Relaxed point defects in SrHf2Zr2N8Li6 (R-3m)

Each is one defect in a periodic cell, named by the atoms that it adds and removes. Nearby atoms may have rearranged, and its site needn't be the most stable one. Unless it was free, the lattice is the bulk crystal's, which may come from another functional.

One N vacancy (Hf14Li42N55Sr7Zr14), relaxed in r2SCAN:
132
Lattice="-8.2184 -2.8469 0 6.5747 -5.6939 0 -1.6437 0.949 22.1637" pbc="T T T"
N -0.016 -7.601 1.827
N -1.651 -4.762 1.791
N 4.947 -4.754 1.828
N -4.941 -4.73 1.79
N 1.644 -4.745 1.794
N -3.269 -1.897 1.79
N 0.001 -1.879 1.829
Hf -1.648 -6.538 2.896
Hf -6.481 -3.845 2.897
Hf -1.733 -1.006 2.897
Hf 1.598 -6.633 2.972
Hf -3.287 -3.796 2.998
Hf 0.031 -3.761 2.972
Hf 3.302 -3.84 2.972
N -3.275 -5.691 4.163
N 0.001 -5.696 4.164
N 3.289 -5.692 4.164
N -4.934 -2.86 4.163
N -1.653 -2.838 4.163
N 1.641 -2.847 4.164
Li -4.94 -4.758 5.045
Li -1.629 -4.747 5.045
Li -3.294 -1.884 5.044
Li 0.056 -7.565 5.062
Li 1.644 -4.745 5.051
Li 4.88 -4.71 5.062
Li -0.005 -1.961 5.062
Li -3.273 -5.681 6.303
Li -0.009 -5.691 6.304
Li 3.289 -5.703 6.304
Li -4.927 -2.866 6.303
Li -1.662 -2.842 6.303
Li 1.651 -2.841 6.305
Li -8.218 -2.847 6.367
N -4.928 -4.747 7.175
N -1.643 -4.741 7.175
N 1.644 -4.745 7.172
N 4.932 -4.745 7.172
N -6.575 -1.899 7.172
N -3.291 -1.9 7.175
N 0 -1.898 7.172
Zr -1.642 -6.64 8.393
Zr 1.642 -6.645 8.378
Zr -6.573 -3.799 8.393
Zr -3.287 -3.796 8.389
Zr -0.001 -3.794 8.378
Zr 3.29 -3.797 8.378
Zr -1.647 -0.95 8.393
N -3.286 -5.694 9.589
N -0.001 -5.693 9.587
N 3.287 -5.695 9.587
N -8.218 -2.847 9.591
N -4.932 -2.848 9.589
N -1.644 -2.846 9.589
N 1.645 -2.847 9.587
Li -4.93 -4.749 10.469
Li -1.641 -4.742 10.469
Li 1.644 -4.745 10.463
Li 4.929 -4.744 10.47
Li -6.573 -1.897 10.47
Li -3.292 -1.897 10.469
Li 0 -1.9 10.47
Li -3.285 -5.693 11.716
Li 0.001 -5.693 11.715
Li 3.286 -5.694 11.715
Li -8.218 -2.847 11.715
Li -4.932 -2.849 11.716
Li -1.646 -2.846 11.716
Li 1.644 -2.848 11.715
N -4.931 -4.745 12.583
N -1.644 -4.745 12.583
N 1.644 -4.745 12.583
N 4.931 -4.745 12.584
N -6.575 -1.898 12.583
N -3.288 -1.898 12.583
N 0 -1.898 12.583
Zr -1.643 -6.643 13.794
Zr -6.575 -3.796 13.795
Zr -3.287 -3.796 13.795
Zr 0 -3.796 13.794
Zr 3.287 -3.796 13.794
Zr -4.931 -0.949 13.794
Zr -1.644 -0.949 13.794
N -3.287 -5.694 14.998
N 0 -5.694 14.997
N 3.287 -5.694 14.997
N -8.219 -2.847 14.997
N -4.931 -2.847 14.997
N -1.644 -2.847 14.997
N 1.644 -2.847 14.997
Li -4.931 -4.745 15.878
Li -1.644 -4.744 15.879
Li 1.643 -4.745 15.878
Li 4.931 -4.745 15.877
Li -6.575 -1.898 15.878
Li -3.288 -1.897 15.878
Li 0 -1.898 15.879
Li -3.287 -5.695 17.124
Li -0.001 -5.696 17.123
Li -8.22 -2.846 17.124
Li -4.931 -2.847 17.123
Li -1.645 -2.845 17.124
Li 1.646 -2.847 17.123
Li -3.287 0.001 17.124
N -4.931 -4.744 17.994
N -1.644 -4.744 17.995
N 1.643 -4.745 17.994
N 4.931 -4.745 17.997
N -6.575 -1.898 17.994
N -3.288 -1.898 17.994
N 0 -1.897 17.994
Hf -1.645 -6.644 19.185
Hf -6.576 -3.795 19.18
Hf -3.288 -3.797 19.18
Hf 0 -3.796 19.178
Hf 3.289 -3.796 19.185
Hf -4.93 -0.949 19.18
Hf -1.644 -0.947 19.185
N -3.289 -5.693 20.375
N -0.001 -5.693 20.371
N -8.217 -2.845 20.375
N -4.931 -2.847 20.376
N -1.643 -2.846 20.371
N 1.644 -2.848 20.371
N -3.287 -0.001 20.375
Sr -4.942 -4.745 22.124
Sr -1.637 -4.741 22.125
Sr 1.638 -4.741 22.125
Sr -6.569 -1.889 22.124
Sr -3.282 -1.907 22.124
Sr 0 -1.905 22.126
Sr -1.643 0.949 22.159
